Relaxed structures: HfRh on amorphous Al2O3

The learned potential PET-MAD made the oxide and the electrode by melting and quenching. DFT then relaxed the atoms toward forces of 0.1 eV/Å.

A periodic stack of oxide and electrode (Al58Hf34O87Rh33), relaxed in r2SCAN:
212
Lattice="10.5 0 0 0 10.5 0 0 0 26.8402" pbc="T T T"
O 9.878 10.185 0.008
O 7.335 8.398 0.109
Al 2.062 2.386 0.268
Al 9.648 3.333 0.472
O 1.598 5.905 0.604
O 6.668 5.609 0.725
Al 10.472 6.351 0.811
O 0.852 3.236 1.223
O 8.761 1.908 1.299
O 5.964 3.009 1.342
O 3.824 4.666 1.274
O 6.345 0.143 1.399
O 2.439 9.542 1.392
O 9.551 4.934 1.466
Al 4.608 10.161 1.479
Al 9.692 0.397 1.649
O 3.181 1.97 1.654
Al 7.055 1.687 1.753
Al 7.032 8.979 1.787
Al 2.458 5.508 2.032
O 0.079 7.743 2.004
O 5.231 8.533 1.956
Al 4.397 3.225 2.208
O 0.638 1.047 2.36
O 8.667 9.64 2.413
Al 6.843 5.858 2.452
Al 1.63 8.422 2.533
O 7.602 7.444 2.619
O 2.798 7.117 2.74
Al 2.32 0.563 2.863
Al 1.04 2.842 2.993
O 4.061 0.117 3.147
Al 9.27 4.633 3.218
Al 4.434 7.598 3.205
Al 9.208 7.926 3.209
O 7.536 4.413 3.253
O 1.861 4.538 3.425
O 5.369 6.141 3.37
O 7.063 1.742 3.471
O 1.495 9.634 3.826
O 4.952 3.579 3.888
O 9.514 6.189 3.861
O 2.267 1.999 3.986
O 10.039 3.216 3.991
Al 6.704 3.211 4.438
O 4.138 8.406 4.741
O 9.305 0.519 4.806
Al 7.553 0.607 4.754
O 9.802 8.395 4.831
Al 4.573 10.121 4.779
Al 5.163 5.244 4.914
O 6.262 10.056 4.974
Al 0.237 9.904 5.13
Al 2.061 4.963 5.22
O 3.57 5.838 5.416
Al 9.657 2.201 5.534
Al 9.862 6.696 5.522
Al 2.431 1.919 5.709
O 6.501 4.426 5.706
O 7.534 2.104 5.784
O 0.794 1.238 5.916
O 0.899 6.024 5.866
O 3.471 0.446 5.987
O 5.796 6.706 6.101
Al 4.201 7.355 6.194
O 2.535 3.572 6.318
O 8.646 6.273 6.626
O 0.952 9.416 6.755
Al 7.055 5.704 6.903
Al 2.611 9.972 7.334
O 3.44 8.393 7.38
Hf 0.054 0.86 7.892
Hf 7.583 1.974 7.905
Rh 9.717 3.375 7.859
Rh 8.601 9.827 8.199
Hf 2.917 4.396 8.396
Rh 0.595 5.489 8.519
Hf 0.467 8.28 8.597
Rh 5.343 5.994 8.854
Rh 5.754 3.374 9.105
Hf 4.354 1.142 9.171
Hf 3.475 7.768 9.384
Rh 6.487 10.357 9.523
Rh 1.858 0.425 9.634
Hf 8.14 4.67 9.823
Hf 0.511 3.015 10.197
Rh 9.271 7.275 10.194
Hf 6.654 7.808 10.332
Rh 3.165 3.02 10.649
Hf 9.16 10.294 10.64
Hf 1.226 6.124 10.865
Rh 4.404 9.559 11.057
Hf 4.795 5.103 11.171
Hf 6.346 1.925 11.272
Hf 1.485 9.077 11.525
Rh 8.797 2.421 11.562
Rh 3.458 7.106 12.232
Rh 7.253 9.948 12.233
Rh 0.773 1.232 12.317
Rh 10.036 4.779 12.405
Hf 3.402 0.985 12.459
Rh 6.532 6.74 12.765
Hf 9.171 7.295 12.762
Hf 1.985 3.896 12.923
Hf 7.386 4.276 13.078
Rh 4.865 3.03 13.481
Hf 5.174 8.9 13.516
Hf 9.794 10.24 14.013
Hf 1.557 7.02 14.076
Rh 1.992 9.743 14.075
Rh 9.395 2.406 14.216
Hf 4.512 5.627 14.316
Hf 6.854 1.22 14.538
Rh 7.584 8.89 14.641
Rh 4.289 0.44 15.054
Hf 10.092 4.785 15.095
Hf 1.471 1.712 15.313
Rh 2.341 4.234 15.425
Rh 3.693 8.108 15.434
Rh 9.744 7.46 15.473
Rh 6.972 3.848 15.555
Hf 7.216 6.506 15.727
Hf 4.429 2.769 16.248
Hf 1.153 9.23 16.579
Rh 9.082 9.977 16.737
Rh 1.522 6.499 16.812
Hf 6.085 9.348 16.776
Hf 9.024 2.244 16.905
Rh 4.565 5.466 16.862
Rh 6.525 1.527 17.194
Rh 3.417 10.225 17.467
Rh 9.037 5.071 17.602
Rh 0.818 1.284 17.741
Hf 1.162 3.995 17.811
Hf 3.56 7.723 18.016
Rh 6.571 7.152 18.131
Hf 6.562 4.355 18.228
Hf 9.129 7.787 18.207
O 2.07 3.964 19.618
O 3.594 7.995 19.983
Al 8.877 4.21 20.068
Al 1.303 2.304 20.199
O 6.605 4.704 20.19
Al 5.074 9.043 20.205
O 9.211 8.069 20.33
O 6.655 9.978 20.362
O 8.081 2.493 20.548
Al 2.192 5.317 20.702
O 10.389 3.362 20.793
O 1.421 6.917 20.814
O 6.068 7.498 20.767
Al 7.559 8.503 20.839
O 0.301 0.928 21.014
Al 6.981 1.136 21.017
Al 5.573 5.806 21.052
O 3.859 5.438 21.241
O 9.398 5.494 21.409
Al 10.256 7.058 21.394
Al 9.436 1.903 21.595
Al 2.837 8.109 21.577
O 5.509 1.631 21.743
O 2.485 1.816 21.715
O 4.304 9.447 21.802
O 8.356 0.539 22.106
Al 1.388 0.507 22.295
O 1.625 4.729 22.347
O 1.704 9.282 22.251
Al 4.051 2.109 22.482
Al 10.386 4.393 22.491
O 7.591 8.448 22.629
O 6.002 5.778 22.835
O 3.102 7.114 23.021
O 9.821 2.812 23.108
Al 3.161 5.251 23.083
O 4.286 3.718 23.214
O 10.45 7.443 23.168
Al 4.942 9.976 23.345
Al 6.445 7.387 23.476
Al 8.194 9.991 23.547
O 7.286 3.199 23.84
Al 5.883 4.273 23.801
Al 0.912 8.846 23.806
O 6.505 0.044 23.913
O 0.593 0.155 23.912
O 3.992 0.937 23.941
O 9.625 5.104 24.099
O 5.078 8.341 24.133
Al 9.264 6.817 24.494
Al 7.046 1.584 24.585
Al 9.041 3.477 24.611
O 9.137 8.863 24.609
O 8.649 0.926 24.791
O 3.028 5.591 24.836
Al 3.577 7.378 24.777
O 7.394 6.782 24.854
O 2.192 8.653 25.178
Al 10.374 0.926 25.416
O 5.508 4.617 25.507
Al 4.299 1.585 25.613
O 10.333 2.7 25.749
O 5.962 2.063 25.835
O 3.315 3.039 26.04
Al 3.854 4.952 26.243
O 1.573 0.889 26.264
O 8.219 3.756 26.251
O 4.582 6.906 26.253
O 9.746 7.123 26.255
Al 8.968 8.754 26.341
Al 6.374 6.924 26.377
Al 2.442 9.884 26.477
O 4.099 0.059 26.598
Al 6.55 3.909 26.735

A periodic stack of oxide and electrode (Al58Hf34O87Rh33), relaxed in r2SCAN:
212
Lattice="10.5 0 0 0 10.5 0 0 0 27.4421" pbc="T T T"
O 6.145 3.412 0.184
O 3.532 4.248 0.235
Al 2.665 5.917 0.277
O 8.901 4.544 0.44
O 3.957 1.383 0.469
Al 5.724 1.748 0.523
O 6.191 5.872 0.453
Al 2.78 2.709 0.743
Al 3.477 10.142 0.731
O 1.666 9.976 0.798
O 1.125 5.371 0.883
O 9.692 8.14 1.019
Al 0.988 8.28 1.016
Al 7.217 4.558 1.073
Al 5.656 7.521 1.118
O 3.941 6.87 1.333
O 4.87 9.498 1.634
O 10.208 1.205 1.666
Al 10.144 5.081 1.685
O 6.167 1.431 2.197
O 7.912 9.774 2.287
O 2.345 2.495 2.44
O 1.76 7.702 2.543
O 9.044 6.189 2.593
O 6.612 7.535 2.594
Al 6.203 10.151 2.628
Al 8.583 8.066 2.691
O 7.231 4.136 2.781
Al 0.619 2.212 2.853
Al 9.261 0.306 3.019
O 0.079 3.916 3.001
Al 3.299 6.753 3.026
O 3.195 5.078 3.307
O 10.006 9.101 3.361
Al 6.654 2.59 3.57
Al 3.176 3.452 3.779
Al 7.985 5.495 3.883
Al 0.744 8.041 3.929
O 8.053 1.411 3.98
O 0.177 1.062 4.119
O 4.721 2.64 4.193
O 5.857 9.565 4.239
Al 6.278 7.722 4.443
O 3.97 7.58 4.458
O 8.179 7.7 4.463
Al 0.393 4.636 4.705
O 0.699 6.456 4.712
O 6.428 5.901 4.765
O 1.797 3.371 5.001
O 9.071 4.644 4.998
O 1.461 9.084 5.16
O 6.846 3.151 5.346
Al 0.389 0.028 5.538
Al 8.09 1.401 5.803
Al 3.003 8.315 5.765
Al 5.198 2.388 5.947
O 9.093 10.26 5.919
Al 5.654 9.841 5.985
Al 6.337 4.745 6.061
Al 8.453 8.525 6.053
O 6.34 0.936 6.283
O 6.67 8.447 6.305
O 3.937 9.67 6.397
Al 0.527 6.681 6.535
Al 2.037 2.578 6.64
O 1.392 0.848 6.73
O 3.7 1.818 6.746
O 0.28 4.921 6.676
O 4.928 4.016 6.778
Al 9.12 4.224 6.789
O 9.141 2.417 6.896
O 2.19 7.212 6.942
O 9.691 7.684 6.906
O 7.603 5.069 7.236
Al 3.036 0.298 7.646
Rh 1.397 3.975 8.477
Hf 4.141 3.536 8.69
Hf 10.255 2.152 8.954
Rh 6.901 2.358 8.974
Hf 2.577 7.082 9.012
Hf 7.144 4.949 9.225
Rh 3.515 9.361 9.596
Rh 2.671 1.664 9.979
Rh 9.583 4.631 10.091
Rh 4.556 5.785 10.077
Hf 5.492 0.642 10.291
Hf 8.965 7.681 10.357
Rh 6.202 8.244 10.393
Hf 1.196 9.954 10.774
Rh 8.782 10.396 10.903
Hf 2.011 4.514 11.046
Rh 0.973 6.955 11.101
Rh 5.542 3.488 11.161
Hf 8.087 2.576 11.267
Rh 0.382 2.08 11.626
Hf 6.579 6.2 11.933
Hf 3.797 7.671 11.913
Rh 3.724 10.271 12.116
Hf 3.652 2.276 12.533
Hf 9.521 5.194 12.594
Hf 6.927 9.149 12.698
Rh 6.209 1.179 12.84
Rh 9.501 7.874 12.86
Rh 3.886 4.993 12.986
Rh 1.621 8.771 13.119
Hf 9.838 0.216 13.334
Hf 6.423 3.904 13.848
Rh 8.832 2.669 13.864
Hf 1.013 3.213 14.004
Hf 1.739 6.31 14.03
Rh 1.93 0.766 14.148
Rh 5.268 7.16 14.171
Hf 4.098 9.852 14.63
Hf 7.903 6.788 14.683
Rh 4.718 2.358 15.037
Hf 7.154 0.902 15.264
Rh 8.777 9.254 15.357
Hf 3.972 5.023 15.847
Hf 0.976 9.115 15.761
Rh 10.279 6.755 15.874
Hf 8.933 4.177 16.004
Hf 10.05 1.294 16.338
Rh 1.195 4.508 16.264
Rh 3.065 7.517 16.324
Hf 5.992 8.322 16.445
Hf 2.737 1.865 16.65
Rh 6.536 5.611 16.655
Rh 5.294 0.342 16.999
Hf 5.872 3.116 17.384
Hf 8.855 7.984 17.784
Rh 8.149 10.498 17.87
Rh 0.961 0.104 17.968
Rh 8.563 2.685 18.046
Hf 3.393 9.491 18.095
Rh 3.135 4.03 18.204
Rh 9.693 5.379 18.337
Hf 1.637 6.195 18.37
Hf 0.62 3.162 18.682
Hf 5.495 6.422 19.005
Rh 6.223 8.88 18.952
Rh 4.356 1.852 19.057
Al 9.704 0.792 19.921
Hf 6.733 1.165 19.941
O 2.965 9.458 20.171
O 6.826 5.781 20.35
O 0.406 2.205 20.467
O 1.575 5.701 20.546
Al 4.724 9.469 20.616
O 4.327 5.395 20.678
Al 10.261 5.596 20.751
O 10.391 9.87 20.856
O 8.493 1.424 21.07
O 6.003 2.946 21.05
Al 1.613 9.56 21.276
Al 5.779 4.669 21.411
Al 2.846 4.972 21.543
O 9.274 6.891 21.533
Al 7.471 6.899 21.624
O 1.189 7.981 21.901
Al 9.697 8.592 21.986
Al 0.421 2.903 22.091
O 6.535 0.722 22.223
O 2.17 3.383 22.187
O 4.83 9.216 22.314
O 10.291 4.589 22.449
O 7.705 8.538 22.386
Al 5.657 2.239 22.685
O 6.713 5.624 22.741
O 2.128 10.41 22.759
Al 8.249 1.463 22.878
O 4.622 3.86 22.976
O 10.065 1.707 23.127
O 2.99 5.915 23.146
Al 6.585 9.706 23.184
Al 1.941 7.332 23.306
O 4.277 1.318 23.457
Al 3.105 2.632 23.521
O 7.181 2.877 23.508
O 10.162 9.43 23.471
Al 3.814 9.981 23.535
Al 0.703 0.414 23.893
Al 7.034 4.548 24.105
Al 10.18 5.345 24.097
O 7.875 0.288 24.26
O 0.499 6.93 24.302
O 2.882 8.464 24.325
O 1.718 1.818 24.387
Al 4.041 5.057 24.382
O 5.458 9.56 24.588
O 8.564 5.01 24.854
O 3.055 3.73 24.998
Al 10.303 8.589 24.995
O 5.652 4.781 25.212
O 0.34 4.29 25.431
Al 1.545 3.038 25.602
O 0.623 10.16 25.635
O 8.952 7.974 25.784
Al 8.07 0.891 25.913
O 3.754 6.216 26.039
Al 3.137 7.926 25.968
O 8.872 2.378 26.075
Al 9.239 4.014 26.209
Al 5.713 9.61 26.293
O 6.409 0.708 26.702
O 4.005 9.271 26.705
Al 5.115 4.814 26.919
O 1.853 7.529 27.1
O 9.029 10.429 27.073
O 1.391 2.19 27.158
Al 8.518 8.724 27.248
O 6.679 8.501 27.31
Al 0.291 0.561 27.399

A periodic stack of oxide and electrode (Al58Hf34O87Rh33), relaxed in r2SCAN:
212
Lattice="10.5 0 0 0 10.5 0 0 0 27.26" pbc="T T T"
O 4.467 5.576 0.014
O 6.264 0.07 0.085
O 0.121 7.725 0.242
Al 6.285 8.853 0.219
O 7.342 4.45 0.336
Al 5.653 4.336 0.46
O 1.07 1.976 0.685
O 7.961 8.361 0.731
Al 6.226 1.536 0.921
Al 1.117 3.741 0.933
Al 2.972 5.646 1.013
O 4.883 8.487 1.17
O 1.044 9.926 1.258
O 7.899 2.009 1.526
Al 8.397 3.815 1.531
O 2.748 3.984 1.718
O 10.144 4.149 1.831
O 2.176 6.955 1.929
Al 0.774 8.167 1.948
Al 1.254 0.929 2.166
O 5.334 4.352 2.273
O 5.19 1.694 2.38
Al 8.21 7.993 2.451
Al 8.597 0.902 2.744
Al 3.963 3.091 2.652
O 9.744 7.129 2.679
O 6.665 7.173 2.728
Al 5.084 8.025 2.796
O 2.798 1.332 2.865
O 8.082 4.819 2.981
O 10.318 1.185 3.118
Al 6.44 5.448 3.192
O 8.207 9.681 3.153
Al 4.284 0.546 3.403
Al 9.872 5.389 3.399
O 4.179 6.756 3.617
O 1.311 8.454 3.748
O 1.197 5.373 3.838
Al 2.307 6.885 3.776
O 4.926 9.452 3.848
O 8.173 1.685 4.236
O 3.515 3.562 4.353
Al 9.925 1.585 4.942
Al 1.839 4.074 4.896
O 6.266 5.77 4.91
O 4.706 1.086 5.013
Al 8.29 9.518 5.025
O 0.524 2.944 5.159
O 8.161 7.834 5.203
O 9.347 5.18 5.251
Al 0.909 9.273 5.321
O 9.883 10.274 5.332
Al 4.598 6.524 5.488
O 2.764 6.819 5.513
Al 7.891 6.187 5.628
Al 4.433 2.704 5.651
Al 5.214 9.883 5.706
Al 7.416 1.781 5.816
O 2.149 10.385 5.771
O 6.989 10.467 5.872
O 6.147 2.973 6.163
O 4.956 8.133 6.327
O 8.992 2.335 6.446
O 1.567 4.769 6.529
Al 10.043 3.914 6.57
O 4.53 5.023 6.639
O 0.516 8.017 6.552
O 3.172 2.509 6.838
Al 1.619 6.586 6.835
Al 2.693 0.76 7.183
O 7.41 5.619 7.227
O 4.481 10.435 7.321
Al 6.093 4.384 7.391
Hf 3.111 4.443 8.103
Hf 4.054 8.429 8.297
Hf 0.322 8.386 8.631
Hf 5.448 0.881 8.962
Rh 10.299 1.858 9.024
Rh 10.234 4.728 9.233
Hf 8.024 5.98 9.159
Rh 2.239 6.71 9.165
Rh 3.282 2.272 9.543
Rh 5.202 6.409 9.464
Rh 5.759 3.469 9.608
Hf 1.727 0.391 9.956
Hf 8.316 3.067 10.282
Hf 6.54 8.557 10.541
Hf 9.158 0.054 10.616
Rh 9.143 7.892 10.642
Rh 4.165 9.987 10.779
Rh 3.376 4.749 10.887
Hf 1.062 3.143 11.024
Rh 1.467 8.698 11.05
Rh 6.646 1.002 11.171
Hf 0.641 6.236 11.488
Hf 3.737 7.359 11.506
Hf 6.054 5.153 11.613
Hf 4.247 2.228 11.933
Rh 8.62 5.247 11.922
Rh 10.254 1.471 12.611
Rh 2.347 0.505 12.668
Rh 7.198 7.573 12.864
Hf 10.349 8.968 13.145
Rh 1.96 4.695 13.181
Hf 7.249 2.433 13.268
Hf 5.537 9.877 13.259
Rh 8.092 10.378 13.356
Rh 4.623 4.412 13.654
Rh 2.14 7.588 13.704
Hf 9.985 3.908 13.762
Rh 9.922 6.604 14.192
Hf 7.273 5.388 14.501
Hf 4.689 6.937 14.542
Rh 4.6 1.476 14.646
Hf 2.285 2.524 14.666
Hf 2.575 9.883 14.902
Hf 9.849 0.917 15.193
Hf 7.844 8.476 15.262
Hf 1.896 5.569 15.667
Rh 7.995 3.359 15.944
Rh 5.064 9.444 15.944
Hf 6.854 0.94 15.963
Hf 5.163 3.788 16.136
Rh 0.278 3.247 16.368
Rh 3.017 7.822 16.539
Hf 9.495 5.529 16.65
Hf 0.371 8.497 16.687
Rh 6.02 6.826 16.787
Rh 1.383 0.693 16.875
Rh 2.734 3.538 17.224
Hf 3.916 1.064 17.267
Rh 8.83 10.294 17.418
Rh 8.592 7.526 17.882
Rh 0.943 6.36 18.021
Hf 6.481 9.168 18.148
Hf 9.162 2.293 18.247
Hf 3.953 6.099 18.271
Rh 6.657 2.027 18.36
Hf 7.011 5.021 18.466
Rh 4.823 3.721 18.844
O 5.603 9.659 19.94
O 3.756 7.356 19.995
Al 9.771 7.49 19.982
O 2.09 5 20.314
O 9.391 2.6 20.354
O 7.645 5.168 20.424
Al 6.332 0.758 20.643
O 1.006 7.783 20.607
Al 2.344 6.615 20.774
Al 4.329 8.854 20.805
Al 7.95 3.435 20.933
O 2.921 9.986 20.943
O 1.588 2.021 20.962
O 10.436 10.431 21.143
O 3.81 2.743 21.204
Al 2.245 3.607 21.289
O 8.788 8.077 21.29
Al 1.314 9.366 21.347
Al 10.461 1.693 21.425
Al 5.194 3.739 21.541
O 7.679 0.257 21.588
O 6.526 2.505 21.578
Al 3.167 1.106 21.766
O 5.383 5.483 21.818
Al 8.939 9.68 21.914
Al 7.241 5.727 22.105
O 4.997 0.601 22.267
O 4.857 8.423 22.436
O 2.772 6.677 22.49
O 8.082 4.195 22.606
O 10.211 6.295 22.832
Al 4.644 6.706 22.935
O 10.338 2.46 23.035
O 1.268 8.88 23.05
O 2.244 3.829 23.108
O 2.145 0.889 23.266
Al 1.197 7.117 23.257
Al 6.022 1.889 23.39
O 5.095 3.418 23.418
O 6.71 6.728 23.439
O 9.55 10.153 23.567
Al 5.163 9.787 23.728
Al 8.912 3.207 23.851
Al 1.505 2.409 24.073
Al 0.791 10.283 24.137
O 7.72 1.828 24.186
Al 3.677 4.135 24.178
O 6.933 9.465 24.218
O 4.222 5.844 24.523
Al 9.774 5.978 24.495
Al 8.259 0.14 24.69
O 5.143 0.941 24.686
Al 7.193 7.764 24.721
O 0.927 6.607 24.935
O 4.199 8.8 24.89
O 9.463 4.364 24.996
O 0.669 1.36 25.26
O 3.049 2.897 25.284
O 8.804 7.338 25.319
O 1.305 9.514 25.69
Al 4.184 1.681 25.976
Al 4.474 6.903 25.975
O 6.115 7.61 26.136
Al 3.008 9.245 26.057
O 8.987 10.078 26.165
Al 1.288 6.819 26.578
O 2.914 7.533 26.647
O 3.119 0.429 26.682
Al 9.213 8.457 26.714
Al 1.226 0.56 26.768
O 5.224 2.663 27.143
O 1.554 5.196 27.225

A periodic stack of oxide and electrode (Al58Hf34O87Rh33), relaxed in r2SCAN:
212
Lattice="10.5 0 0 0 10.5 0 0 0 27.5934" pbc="T T T"
Al 3.921 1.468 0.024
O 4.822 3.012 0.117
Al 2.18 5.709 0.277
O 5.846 7.755 0.255
O 5.236 0.159 0.387
Al 9.402 5.551 0.392
Al 4.579 9.025 0.457
Al 6.491 3.417 0.607
O 8.773 3.845 0.653
Al 6.928 0.221 0.85
Al 9.832 9.798 0.775
O 7.355 1.898 0.851
O 0.534 5.311 0.934
O 10.083 1.025 1.007
O 8.412 6.762 0.995
O 2.418 7.281 1.109
O 1.323 9.618 1.209
Al 1.452 1.01 1.414
Al 6.781 6.694 1.438
O 6.014 5.028 1.46
Al 9.057 2.326 1.735
O 2.737 4.678 1.772
O 3.216 1.502 1.88
O 4.133 9.087 2.19
Al 4.398 4.93 2.254
Al 1.091 4.449 2.411
O 9.624 9.016 2.407
O 0.254 2.9 2.549
O 6.884 9.921 2.481
Al 3.123 7.701 2.66
Al 0.808 9.309 2.939
O 4.354 6.509 3.127
O 7.001 7.328 3.121
O 1.101 0.486 3.232
O 8.25 1.97 3.238
Al 8.068 8.794 3.239
Al 5.266 9.917 3.341
Al 3.803 2.18 3.39
O 4.6 3.795 3.557
O 5.246 1.144 3.794
O 1.806 8.116 3.773
O 0.996 5.086 4.025
Al 0.737 1.964 4.054
Al 6.938 1.805 4.347
O 2.348 2.712 4.306
Al 5.628 7.185 4.277
O 5.25 8.802 4.632
O 8.601 9.191 4.877
O 6.5 3.235 5.233
Al 5.196 4.301 5.232
Al 2.287 4.367 5.25
Al 10.306 5.203 5.434
O 10.38 1.502 5.498
O 8.795 4.487 5.48
O 5.839 5.955 5.495
Al 1.597 7.635 5.602
O 10.361 6.998 5.687
Al 9.093 0.268 5.812
O 7.7 1.268 5.848
O 2.473 6.149 5.907
O 3.783 4.091 6.197
O 0.879 3.956 6.258
Al 9.144 8.142 6.297
Al 7.887 3.327 6.425
O 1.71 9.093 6.444
Al 0.278 2.478 7.038
O 9.7 9.665 7.051
O 7.868 7.314 7.184
Al 6.443 6.139 7.254
O 9.125 2.75 7.643
O 6.892 4.361 7.574
O 1.088 1.169 7.888
Hf 3.155 5.443 7.852
Al 0.968 9.791 7.872
Rh 5.022 6.74 9.172
Hf 7.747 7.923 9.227
Rh 1.291 4.278 9.437
Rh 2.271 7.441 9.376
Hf 6.135 4.202 9.482
Hf 9.31 3.352 9.626
Hf 4.915 9.454 9.695
Hf 1.596 1.676 9.845
Rh 3.798 3.295 9.85
Rh 10.112 9.055 10.039
Hf 0 6.433 10.085
Rh 2.437 9.89 10.254
Hf 7.93 0.305 10.4
Rh 5.692 1.498 11.062
Rh 8.34 5.283 11.106
Hf 3.01 5.642 11.066
Hf 6.143 6.495 11.524
Rh 9.76 1.537 11.59
Rh 3.953 7.973 11.803
Rh 6.411 9.249 11.856
Hf 8.816 8.182 12.209
Hf 1.425 8.517 12.22
Hf 7.555 2.985 12.331
Hf 0.662 3.723 12.25
Hf 3.991 3.122 12.446
Rh 1.714 0.942 12.618
Hf 4.086 0.01 12.819
Rh 0.198 6.23 12.75
Rh 10.134 9.972 13.495
Rh 5.676 4.849 13.573
Hf 7.441 0.184 13.781
Hf 8.262 5.68 14.021
Hf 5.585 7.773 14.03
Hf 2.545 5.63 14.224
Rh 5.5 1.958 14.299
Rh 2.268 2.807 14.513
Rh 2.812 8.293 14.531
Hf 9.927 2.105 14.714
Rh 0.1 4.669 15.034
Hf 0.105 7.731 15.124
Rh 7.731 3.47 15.198
Hf 1.908 0.115 15.37
Rh 5.083 9.924 15.424
Hf 4.893 3.994 15.938
Rh 9.363 10.47 16.019
Rh 6.704 6.045 16.147
Hf 7.285 8.715 16.393
Rh 3.794 1.671 16.585
Hf 4.224 7.222 16.622
Hf 6.864 1.38 16.726
Rh 1.719 6.198 16.797
Hf 1.639 3.475 16.949
Hf 9.175 5.196 17.163
Rh 9.517 2.552 17.445
Rh 9.53 7.92 17.538
Rh 1.358 0.653 17.736
Rh 6.714 3.692 17.945
Hf 4.292 10.051 18.059
Hf 1.4 8.586 18.221
Rh 4.324 5.151 18.284
Hf 9.182 0.111 18.617
Rh 6.859 9.061 18.781
Hf 4.501 2.55 18.927
Hf 6.693 6.385 18.883
Rh 3.913 7.738 19.003
O 8.777 5.53 19.244
Al 9.98 4.016 19.793
Rh 5.637 0.582 19.903
Al 9.914 6.908 19.874
O 0.786 8.171 20.137
O 3.369 3.401 20.449
O 0.433 5.456 20.505
O 0.539 2.66 20.607
O 9.082 0.406 20.783
Al 4.661 4.695 20.884
O 6.737 5.981 20.949
O 8.697 3.571 21.195
O 8.842 7.683 21.162
Al 9.611 2.002 21.372
O 2.254 0.662 21.492
Al 2.237 2.408 21.47
Al 3.84 10.419 21.587
Al 1.716 5.424 21.722
Al 1.418 8.559 21.698
O 3.162 8.677 21.675
Al 8.992 9.378 21.684
O 3.544 5.783 21.803
Al 7.458 4.633 21.895
O 5.862 3.883 22.144
Al 7.276 7.289 22.105
O 0.096 9.437 22.521
O 1.563 3.84 22.624
O 1.419 6.962 22.635
Al 3.846 7.37 22.663
O 5.603 7.681 22.743
O 3.661 2.464 22.844
O 7.599 9.129 22.771
O 9.814 1.969 23.122
O 7.929 5.917 23.209
O 4.475 10.21 23.344
Al 5.374 2.62 23.381
Al 5.975 9.297 23.48
O 6.878 1.735 23.849
Al 0.162 3.369 24.004
Al 2.938 3.643 23.98
O 10.378 5.149 24.153
Al 8.537 1.454 24.303
Al 0.181 9.472 24.258
O 2.613 5.367 24.421
Al 1.128 6.446 24.388
O 3.38 7.855 24.382
Al 8.987 6.318 24.645
O 10.264 7.716 24.604
O 4.601 3.549 24.776
O 1.61 2.718 24.875
O 1.654 10.147 24.933
O 9.184 10.299 24.904
Al 3.796 9.642 25.039
O 9.249 2.75 25.323
O 5.646 9.071 25.264
Al 3.474 6.447 25.541
O 5.278 6.165 25.587
O 7.884 7.6 25.557
Al 2.086 1.219 25.651
O 3.81 0.849 25.824
Al 6.191 7.569 26.011
Al 8.841 8.971 26.102
Al 5.012 4.368 26.248
O 9.114 5.427 26.255
O 1.716 6.823 26.312
Al 8.474 3.809 26.408
O 6.764 4.017 26.545
O 3.331 8.919 26.826
O 3.556 5.215 26.931
O 10.398 8.797 27.004
O 2.024 1.495 27.392
Al 1.676 8.386 27.366
O 8.16 9.794 27.574
